Relaxed surfaces of Er3SbTe2 (Immm)

Miller indices refer to the conventional cell with roughly a = 4.3 Å, b = 6.1 Å, c = 13.1 Å. A slab's termination, or an adsorbate's site, needn't be the most stable one. Unless it was free, the lattice is the bulk crystal's, which may come from another functional.

A (010) slab with OH added as an adsorbate (18 Er, 1 H, 1 O, 6 Sb and 12 Te atoms), relaxed in r2SCAN with the first 24 atoms held:
38
Lattice="8.6343 0 0 0 12.9811 0 0 0 21.3726" pbc="T T F"
Te 2.159 2.168 6.197
Te 6.476 2.168 6.197
Sb 2.159 6.491 6.217
Sb 6.476 6.491 6.217
Te 2.159 10.813 6.197
Te 6.476 10.813 6.197
Er 0 0 6.601
Er 4.317 0 6.601
Er 0 4.426 6.56
Er 4.317 4.426 6.56
Er 0 8.555 6.56
Er 4.317 8.555 6.56
Sb 0 0 9.436
Sb 4.317 0 9.436
Er 2.159 2.092 9.436
Er 6.476 2.092 9.436
Te 0 4.301 9.436
Te 4.317 4.301 9.436
Er 2.159 6.491 9.436
Er 6.476 6.491 9.436
Te 0 8.68 9.436
Te 4.317 8.68 9.436
Er 2.159 10.889 9.436
Er 6.476 10.889 9.436
Er 4.317 0.041 12.267
Er 0 4.417 12.314
Er 4.317 4.372 12.311
Er 4.317 8.535 12.312
Er 0 12.963 12.275
Sb 2.182 6.452 12.602
Sb 6.452 6.452 12.602
Te 2.192 10.835 12.621
Te 6.442 10.835 12.621
Te 2.141 2.162 12.684
Te 6.493 2.162 12.684
Er 0 8.565 12.923
O 0 8.72 14.875
H 8.633 8.633 15.824

A (010) slab (18 Er, 6 Sb and 12 Te atoms), relaxed in r2SCAN with the first 24 atoms held:
36
Lattice="8.6343 0 0 0 12.9811 0 0 0 21.3726" pbc="T T F"
Te 2.159 2.168 6.197
Te 6.476 2.168 6.197
Sb 2.159 6.491 6.217
Sb 6.476 6.491 6.217
Te 2.159 10.813 6.197
Te 6.476 10.813 6.197
Er 0 0 6.601
Er 4.317 0 6.601
Er 0 4.426 6.56
Er 4.317 4.426 6.56
Er 0 8.555 6.56
Er 4.317 8.555 6.56
Sb 0 0 9.436
Sb 4.317 0 9.436
Er 2.159 2.092 9.436
Er 6.476 2.092 9.436
Te 0 4.301 9.436
Te 4.317 4.301 9.436
Er 2.159 6.491 9.436
Er 6.476 6.491 9.436
Te 0 8.68 9.436
Te 4.317 8.68 9.436
Er 2.159 10.889 9.436
Er 6.476 10.889 9.436
Er 0 0.012 12.273
Er 4.317 0.012 12.273
Er 0 4.441 12.314
Er 4.317 4.44 12.313
Er 0 8.567 12.313
Er 4.317 8.568 12.314
Te 2.159 2.179 12.68
Te 6.476 2.179 12.68
Sb 2.159 6.503 12.653
Sb 6.476 6.503 12.653
Te 2.159 10.825 12.68
Te 6.476 10.825 12.68
